Relaxed structures: Cmcm ScGe2(010) on Im-3m W(111)

6 cells of ScGe2(010) on 5 of W(111), with [001] along [1-21]; the film is strained by +2.4% and −3.8% in the plane and +1.1% along its normal. The learned potential PET-MAD placed the film on the substrate, for up to three pairs of terminations. DFT then relaxed up to 6 Å on each side of the interface, with the rest of the substrate held and the rest of the film rigid, and the same atoms of each slab alone.

The interface (48 Ge, 24 Sc and 65 W atoms), relaxed in r2SCAN+rVV10:
137
Lattice="0 7.7376 0 -11.1682 -3.8688 0 0 0 38.4" pbc="T T F"
W -8.93 -0.004 6.646
W -4.463 -0.004 6.646
W -11.163 3.865 6.646
W -6.696 3.865 6.646
W -2.229 3.865 6.646
W -8.928 -2.583 7.377
W -11.162 1.286 7.377
W -6.694 1.286 7.377
W -2.227 1.286 7.377
W -4.461 5.154 7.377
W -11.164 -1.295 8.164
W -6.697 -1.295 8.164
W -8.93 2.573 8.164
W -4.463 2.573 8.164
W -2.229 6.442 8.164
W -8.931 -0.002 9.134
W -4.463 -0.002 9.134
W -11.164 3.867 9.134
W -6.697 3.867 9.134
W -2.23 3.867 9.134
W -8.932 -2.581 10.05
W -11.165 1.288 10.05
W -6.698 1.288 10.05
W -2.231 1.288 10.05
W -4.464 5.157 10.05
W -11.166 -1.29 10.96
W -6.699 -1.29 10.96
W -8.933 2.579 10.96
W -4.465 2.579 10.96
W -2.232 6.447 10.96
W -8.935 0 11.883
W -4.467 0 11.883
W 0 0 11.883
W -6.701 3.869 11.883
W -2.234 3.869 11.883
W -8.938 -2.58 12.816
W -6.7 1.3 12.786
W -2.228 1.295 12.8
W -4.46 5.156 12.813
W -0.003 5.162 12.799
W -6.702 -1.295 13.666
W -8.938 2.58 13.704
W -4.466 2.578 13.704
W -0.007 2.574 13.711
W -2.225 6.445 13.71
W -11.164 -3.864 14.645
W -8.941 0.001 14.594
W -4.46 -0.002 14.592
W -6.702 3.874 14.63
W -2.24 3.873 14.645
W -8.94 -2.577 15.522
W -6.702 1.296 15.45
W -2.234 1.277 15.492
W 0 5.146 15.49
W -4.465 5.158 15.517
W -6.701 -1.297 16.356
W -8.907 2.579 16.462
W -4.498 2.576 16.46
W -0.007 2.584 16.483
W -2.228 6.45 16.482
W -8.867 -0.051 17.24
W -4.536 -0.056 17.234
W -11.092 3.864 17.357
W -6.706 3.88 17.377
W -2.32 3.86 17.359
Ge -11.025 1.334 18.107
Ge -2.392 1.331 18.111
Ge -6.7 1.402 18.129
Ge -10.135 -1.821 18.862
Ge -6.702 -1.733 18.922
Ge -8.813 3.683 18.941
Ge -4.596 3.683 18.937
Ge -3.268 5.921 18.863
Ge -1.264 -0.344 19.523
Ge -0.966 3.519 19.518
Ge -8.436 0.094 19.675
Ge -4.965 0.099 19.67
Sc -6.7 3.53 20.965
Sc -10.368 3.544 21.334
Sc -3.028 3.547 21.331
Sc -10.42 -0.395 21.566
Sc -6.698 -0.408 21.645
Sc -2.981 -0.401 21.567
Ge -8.526 -2.339 22.16
Ge -8.538 1.636 22.169
Ge -4.855 1.637 22.17
Ge -1.127 1.573 22.156
Ge -4.868 5.397 22.162
Ge -1.099 5.444 22.158
Ge -8.565 -0.341 23.851
Ge -4.843 -0.341 23.851
Ge -1.12 -0.341 23.851
Ge -8.565 3.527 23.851
Ge -4.843 3.528 23.851
Ge -1.12 3.528 23.851
Sc -10.426 -2.276 24.59
Sc -6.703 -2.276 24.59
Sc -10.426 1.593 24.59
Sc -6.703 1.593 24.59
Sc -2.981 1.593 24.59
Sc -2.981 5.462 24.59
Ge -8.562 -2.282 26.788
Ge -10.431 -0.344 26.819
Ge -6.708 -0.343 26.819
Ge -2.986 -0.343 26.819
Ge -8.562 1.587 26.788
Ge -4.839 1.587 26.788
Ge -1.117 1.587 26.788
Ge -10.431 3.525 26.819
Ge -6.708 3.525 26.819
Ge -2.986 3.525 26.819
Ge -4.839 5.455 26.788
Ge -1.117 5.455 26.788
Sc -8.568 -0.346 28.99
Sc -4.845 -0.346 28.99
Sc -1.122 -0.346 28.99
Sc -8.568 3.522 28.99
Sc -4.845 3.522 28.99
Sc -1.122 3.522 28.99
Ge -10.431 -2.278 29.712
Ge -6.708 -2.278 29.712
Ge -10.431 1.59 29.712
Ge -6.708 1.591 29.712
Ge -2.985 1.591 29.712
Ge -2.985 5.459 29.712
Ge -10.43 -0.344 31.523
Ge -6.707 -0.344 31.523
Ge -2.984 -0.344 31.523
Ge -10.43 3.524 31.523
Ge -6.707 3.524 31.523
Ge -2.984 3.524 31.523
Sc -8.57 -2.277 31.831
Sc -8.57 1.592 31.831
Sc -4.848 1.592 31.831
Sc -1.125 1.592 31.831
Sc -4.848 5.461 31.831
Sc -1.125 5.461 31.831

The strained slab of Cmcm ScGe2(010) alone (48 Ge and 24 Sc atoms), relaxed in r2SCAN+rVV10:
72
Lattice="0 7.7376 0 -11.1682 -3.8688 0 0 0 25.6" pbc="T T F"
Ge -8.553 -0.403 6.432
Ge -4.834 -0.403 6.433
Ge -8.555 3.466 6.433
Ge -4.834 3.466 6.432
Ge -1.111 3.466 6.431
Ge -1.11 7.335 6.431
Ge -10.416 -2.338 6.514
Ge -10.416 1.532 6.513
Ge -6.693 1.531 6.515
Ge -2.973 1.532 6.515
Ge -6.694 5.401 6.515
Ge -2.973 5.4 6.513
Sc -10.417 -0.403 8.711
Sc -6.694 -0.403 8.714
Sc -2.972 -0.403 8.712
Sc -10.417 3.466 8.713
Sc -6.694 3.466 8.712
Sc -2.972 3.466 8.713
Ge -8.556 -2.337 9.42
Ge -8.555 1.532 9.42
Ge -4.833 1.532 9.42
Ge -1.11 1.532 9.419
Ge -4.833 5.4 9.42
Ge -1.11 5.4 9.42
Ge -8.556 -0.403 11.112
Ge -4.833 -0.403 11.112
Ge -8.556 3.466 11.112
Ge -4.833 3.466 11.112
Ge -1.11 3.466 11.112
Ge -1.11 7.335 11.112
Sc -10.416 -2.337 11.852
Sc -10.416 1.532 11.852
Sc -6.694 1.532 11.852
Sc -2.971 1.532 11.852
Sc -6.694 5.401 11.852
Sc -2.971 5.401 11.852
Ge -8.552 -2.343 14.05
Ge -8.552 1.525 14.05
Ge -4.83 1.525 14.05
Ge -1.107 1.525 14.05
Ge -4.83 5.394 14.05
Ge -1.107 5.394 14.05
Ge -10.421 -0.405 14.08
Ge -6.699 -0.405 14.08
Ge -2.976 -0.405 14.08
Ge -10.421 3.464 14.08
Ge -6.699 3.464 14.08
Ge -2.976 3.464 14.08
Sc -8.558 -0.408 16.252
Sc -4.835 -0.408 16.252
Sc -8.558 3.461 16.252
Sc -4.835 3.461 16.252
Sc -1.113 3.461 16.252
Sc -1.113 7.33 16.252
Ge -10.421 -2.34 16.973
Ge -10.421 1.529 16.973
Ge -6.698 1.529 16.973
Ge -2.975 1.529 16.973
Ge -6.698 5.398 16.973
Ge -2.975 5.398 16.973
Ge -10.42 -0.406 18.785
Ge -6.697 -0.406 18.785
Ge -2.974 -0.406 18.785
Ge -10.42 3.463 18.785
Ge -6.697 3.463 18.785
Ge -2.974 3.463 18.785
Sc -8.561 -2.338 19.093
Sc -8.561 1.531 19.093
Sc -4.838 1.531 19.093
Sc -1.115 1.531 19.093
Sc -4.838 5.4 19.093
Sc -1.115 5.4 19.093

The interface (48 Ge, 24 Sc and 65 W atoms), relaxed in r2SCAN+rVV10:
137
Lattice="0 7.7376 0 -11.1682 -3.8688 0 0 0 38.4" pbc="T T F"
W -8.93 -0.004 6.594
W -4.463 -0.004 6.594
W -11.163 3.865 6.594
W -6.696 3.865 6.594
W -2.229 3.865 6.594
W -8.928 -2.583 7.324
W -11.162 1.286 7.324
W -6.694 1.286 7.324
W -2.227 1.286 7.324
W -4.461 5.154 7.324
W -11.164 -1.295 8.111
W -6.697 -1.295 8.111
W -8.93 2.573 8.111
W -4.463 2.573 8.111
W -2.229 6.442 8.111
W -8.931 -0.002 9.081
W -4.463 -0.002 9.081
W -11.164 3.867 9.081
W -6.697 3.867 9.081
W -2.23 3.867 9.081
W -8.932 -2.581 9.997
W -11.165 1.288 9.997
W -6.698 1.288 9.997
W -2.231 1.288 9.997
W -4.464 5.157 9.997
W -11.166 -1.29 10.907
W -6.699 -1.29 10.907
W -8.933 2.579 10.907
W -4.465 2.579 10.907
W -2.232 6.447 10.907
W -8.935 0 11.83
W -4.467 0 11.83
W 0 0 11.83
W -6.701 3.869 11.83
W -2.234 3.869 11.83
W -8.925 -2.578 12.748
W -11.166 1.297 12.742
W -2.241 1.291 12.748
W -6.697 1.295 12.754
W -4.469 5.163 12.755
W -11.167 -1.283 13.621
W -8.926 2.583 13.636
W -2.237 6.452 13.636
W -6.693 -1.283 13.666
W -4.471 2.585 13.669
W -8.927 0.006 14.542
W -0.001 0.013 14.519
W -2.24 3.877 14.542
W -4.473 0.007 14.576
W -6.697 3.875 14.574
W -8.91 -2.572 15.478
W -11.167 1.303 15.465
W -6.716 1.295 15.5
W -2.255 1.298 15.476
W -4.443 5.167 15.499
W -11.164 -1.267 16.309
W -6.699 -1.272 16.418
W -8.943 2.561 16.353
W -4.466 2.597 16.422
W -2.223 6.429 16.354
W -0.001 0.112 17.099
W -9.007 -0.079 17.201
W -2.155 3.793 17.2
W -4.473 0.08 17.256
W -6.697 3.947 17.253
Sc -11.167 1.602 18.604
Sc -7.177 1.512 18.653
Sc -3.984 5.381 18.651
Ge -2.047 -0.13 18.758
Ge -9.12 3.743 18.755
Sc -7.439 -1.843 19.236
Sc -3.723 2.025 19.236
Sc -11.164 -1.948 19.259
Ge -5.399 -0.098 19.786
Ge -9.293 0.006 19.781
Ge -5.764 3.771 19.783
Ge -1.87 3.872 19.778
Ge -9.291 2.187 20.883
Ge -1.868 6.051 20.883
Ge -9.323 -1.913 21.503
Ge -5.593 1.919 21.478
Ge -1.839 1.958 21.506
Ge -5.568 5.786 21.471
Sc -11.166 0.182 22.016
Sc -3.655 -0.01 22.116
Sc -7.473 0.059 22.058
Sc -7.504 3.868 22.117
Sc -3.691 3.928 22.059
Sc 0 7.714 22.142
Ge -7.446 -1.911 24.317
Ge -9.3 0.019 24.286
Ge -5.577 0.019 24.286
Ge -1.854 0.019 24.286
Ge -7.446 1.958 24.317
Ge -3.723 1.958 24.317
Ge 0 1.958 24.317
Ge -9.3 3.888 24.286
Ge -5.577 3.888 24.286
Ge -1.854 3.888 24.286
Ge -3.723 5.827 24.317
Ge 0 5.827 24.317
Sc -9.304 -1.91 26.515
Sc -5.581 -1.91 26.515
Sc -9.304 1.959 26.515
Sc -5.581 1.959 26.515
Sc -1.859 1.959 26.515
Sc -1.859 5.827 26.515
Ge -11.167 -3.843 27.254
Ge -11.167 0.026 27.254
Ge -7.444 0.026 27.254
Ge -3.721 0.026 27.254
Ge -7.444 3.895 27.254
Ge -3.721 3.894 27.254
Ge -11.165 -1.909 28.935
Ge -7.442 -1.909 28.935
Ge -11.165 1.96 28.935
Ge -7.442 1.96 28.935
Ge -3.719 1.96 28.935
Ge -3.719 5.829 28.935
Sc -9.304 0.025 29.586
Sc -5.581 0.025 29.586
Sc -1.859 0.025 29.586
Sc -9.304 3.893 29.586
Sc -5.581 3.893 29.586
Sc -1.859 3.893 29.586
Ge -9.302 -1.902 31.86
Ge -5.579 -1.902 31.86
Ge -7.445 0.023 31.862
Ge -3.722 0.023 31.862
Ge 0.001 0.023 31.862
Ge -9.302 1.967 31.86
Ge -5.579 1.967 31.86
Ge -1.856 1.967 31.86
Ge -7.445 3.892 31.862
Ge -3.722 3.892 31.862
Ge 0.001 3.892 31.862
Ge -1.856 5.835 31.86

The strained slab of Cmcm ScGe2(010) alone (48 Ge and 24 Sc atoms), relaxed in r2SCAN+rVV10:
72
Lattice="0 7.7376 0 -11.1682 -3.8688 0 0 0 25.6" pbc="T T F"
Sc -7.445 -1.857 6.551
Sc -7.445 2.012 6.551
Sc -3.723 2.012 6.551
Sc 0 2.012 6.551
Sc -3.723 5.881 6.551
Sc 0 5.881 6.551
Ge -9.307 0.078 6.869
Ge -5.584 0.078 6.869
Ge -1.861 0.078 6.869
Ge -9.307 3.946 6.869
Ge -5.584 3.946 6.869
Ge -1.861 3.946 6.869
Ge -9.306 -1.857 8.721
Ge -5.584 -1.857 8.721
Ge -9.306 2.012 8.721
Ge -5.584 2.012 8.721
Ge -1.861 2.012 8.721
Ge -1.861 5.881 8.721
Sc -7.445 0.078 9.305
Sc -3.722 0.078 9.305
Sc 0.001 0.078 9.305
Sc -7.445 3.947 9.305
Sc -3.722 3.947 9.305
Sc 0.001 3.947 9.305
Ge -7.448 -1.856 11.549
Ge -9.302 0.074 11.518
Ge -5.579 0.074 11.518
Ge -1.856 0.074 11.518
Ge -7.448 2.013 11.549
Ge -3.725 2.013 11.549
Ge -0.003 2.013 11.549
Ge -9.302 3.943 11.518
Ge -5.579 3.943 11.518
Ge -1.856 3.943 11.518
Ge -3.725 5.882 11.549
Ge -0.003 5.882 11.549
Sc -9.306 -1.855 13.747
Sc -5.584 -1.855 13.747
Sc -9.306 2.013 13.747
Sc -5.584 2.013 13.747
Sc -1.861 2.013 13.747
Sc -1.861 5.882 13.747
Ge -7.446 0.081 14.485
Ge -3.724 0.081 14.485
Ge -0.001 0.081 14.485
Ge -7.446 3.949 14.485
Ge -3.724 3.949 14.485
Ge -0.001 3.949 14.485
Ge -7.444 -1.854 16.166
Ge -7.444 2.015 16.166
Ge -3.722 2.015 16.166
Ge 0.001 2.015 16.166
Ge -3.722 5.884 16.166
Ge 0.001 5.884 16.166
Sc -9.306 0.079 16.817
Sc -5.584 0.079 16.817
Sc -1.861 0.079 16.817
Sc -9.306 3.948 16.817
Sc -5.584 3.948 16.817
Sc -1.861 3.948 16.817
Ge -9.304 -1.847 19.091
Ge -5.581 -1.847 19.091
Ge -7.447 0.078 19.094
Ge -3.724 0.078 19.094
Ge -0.002 0.078 19.094
Ge -9.304 2.021 19.091
Ge -5.581 2.021 19.091
Ge -1.859 2.021 19.091
Ge -7.447 3.947 19.094
Ge -3.724 3.947 19.094
Ge -0.002 3.947 19.094
Ge -1.859 5.89 19.091
